Relaxed structures: P63/mmc MoSe2(0001) on F-43m BeTe(110)

12 cells of MoSe2(0001) on 5 of BeTe(110), with [1-210] along [1-11]; the film is strained by +0.5% and −1.5% in the plane and +0.6% along its normal. The learned potential PET-MAD placed the film on the substrate, for up to three pairs of terminations. DFT then relaxed up to 6 Å on each side of the interface, with the rest of the substrate held and the rest of the film rigid, and the same atoms of each slab alone.

The strained slab of P63/mmc MoSe2(0001) alone (48 Mo and 96 Se atoms), relaxed in r2SCAN+rVV10:
144
Lattice="-7.983 5.6448 0 -3.9915 -11.2897 0 0 0 38.4" pbc="T T F"
Se -5.176 -7.595 7.644
Se -7.837 -5.713 7.644
Se -4.843 -4.302 7.644
Se -10.498 -3.832 7.644
Se -1.85 -2.891 7.644
Se -7.504 -2.421 7.644
Se -4.511 -1.01 7.644
Se -10.165 -0.539 7.644
Se -1.517 0.402 7.644
Se -7.172 0.872 7.644
Se -4.178 2.283 7.644
Se -6.839 4.165 7.644
Mo -6.28 -9.158 9.306
Mo -3.287 -7.746 9.306
Mo -8.941 -7.276 9.305
Mo -5.948 -5.865 9.306
Mo -11.602 -5.394 9.306
Mo -2.954 -4.454 9.306
Mo -8.609 -3.983 9.306
Mo -5.615 -2.572 9.306
Mo -2.622 -1.161 9.306
Mo -8.276 -0.69 9.306
Mo -5.283 0.721 9.306
Mo -7.944 2.603 9.306
Se -5.176 -7.595 10.968
Se -7.837 -5.714 10.968
Se -4.843 -4.303 10.968
Se -10.498 -3.832 10.968
Se -1.849 -2.891 10.969
Se -7.504 -2.421 10.968
Se -4.51 -1.01 10.969
Se -10.165 -0.539 10.969
Se -1.517 0.402 10.968
Se -7.171 0.872 10.969
Se -4.178 2.283 10.968
Se -6.839 4.165 10.968
Se -6.269 -9.148 14.236
Se -3.276 -7.737 14.236
Se -8.931 -7.267 14.236
Se -5.937 -5.855 14.236
Se -11.591 -5.385 14.236
Se -2.943 -4.444 14.236
Se -8.598 -3.974 14.236
Se -5.604 -2.563 14.236
Se -2.611 -1.151 14.236
Se -8.265 -0.681 14.236
Se -5.272 0.73 14.236
Se -7.933 2.612 14.236
Mo -5.166 -7.587 15.902
Mo -7.827 -5.705 15.902
Mo -4.834 -4.294 15.902
Mo -10.488 -3.824 15.902
Mo -1.84 -2.883 15.902
Mo -7.495 -2.412 15.902
Mo -4.501 -1.001 15.902
Mo -10.156 -0.531 15.902
Mo -1.507 0.41 15.902
Mo -7.162 0.88 15.902
Mo -4.168 2.292 15.902
Mo -6.829 4.173 15.902
Se -6.27 -9.148 17.567
Se -3.276 -7.737 17.567
Se -8.931 -7.266 17.567
Se -5.937 -5.855 17.567
Se -11.592 -5.385 17.567
Se -2.944 -4.444 17.567
Se -8.598 -3.973 17.567
Se -5.605 -2.562 17.567
Se -2.611 -1.151 17.567
Se -8.266 -0.681 17.567
Se -5.272 0.73 17.567
Se -7.933 2.612 17.567
Se -5.165 -7.587 20.831
Se -7.826 -5.706 20.831
Se -4.832 -4.295 20.831
Se -10.487 -3.824 20.831
Se -1.839 -2.883 20.831
Se -7.494 -2.413 20.831
Se -4.5 -1.002 20.831
Se -10.154 -0.531 20.831
Se -1.506 0.409 20.831
Se -7.161 0.88 20.831
Se -4.167 2.291 20.831
Se -6.828 4.173 20.831
Mo -6.269 -9.149 22.495
Mo -3.275 -7.738 22.495
Mo -8.93 -7.268 22.495
Mo -5.936 -5.856 22.495
Mo -11.591 -5.386 22.495
Mo -2.942 -4.445 22.495
Mo -8.597 -3.975 22.495
Mo -5.603 -2.564 22.495
Mo -2.61 -1.152 22.495
Mo -8.264 -0.682 22.495
Mo -5.271 0.729 22.495
Mo -7.932 2.611 22.495
Se -5.164 -7.589 24.161
Se -7.825 -5.707 24.161
Se -4.831 -4.296 24.161
Se -10.486 -3.825 24.161
Se -1.838 -2.885 24.161
Se -7.492 -2.414 24.161
Se -4.499 -1.003 24.161
Se -10.153 -0.533 24.161
Se -1.505 0.408 24.161
Se -7.16 0.879 24.161
Se -4.166 2.29 24.161
Se -6.827 4.171 24.161
Se -6.256 -9.138 27.454
Se -3.262 -7.726 27.454
Se -8.917 -7.256 27.454
Se -5.923 -5.845 27.454
Se -11.578 -5.374 27.454
Se -2.929 -4.434 27.454
Se -8.584 -3.963 27.454
Se -5.59 -2.552 27.454
Se -2.597 -1.141 27.454
Se -8.251 -0.67 27.454
Se -5.258 0.741 27.454
Se -7.919 2.623 27.454
Mo -5.152 -7.575 29.109
Mo -7.813 -5.694 29.109
Mo -4.819 -4.282 29.109
Mo -10.474 -3.812 29.109
Mo -1.825 -2.871 29.109
Mo -7.48 -2.401 29.109
Mo -4.486 -0.99 29.109
Mo -10.141 -0.519 29.109
Mo -1.493 0.422 29.109
Mo -7.147 0.892 29.109
Mo -4.154 2.303 29.109
Mo -6.815 4.185 29.109
Se -6.254 -9.136 30.769
Se -3.261 -7.725 30.769
Se -8.915 -7.255 30.769
Se -5.922 -5.843 30.769
Se -11.576 -5.373 30.769
Se -2.928 -4.432 30.769
Se -8.583 -3.962 30.769
Se -5.589 -2.551 30.769
Se -2.595 -1.139 30.769
Se -8.25 -0.669 30.769
Se -5.256 0.742 30.769
Se -7.917 2.624 30.769
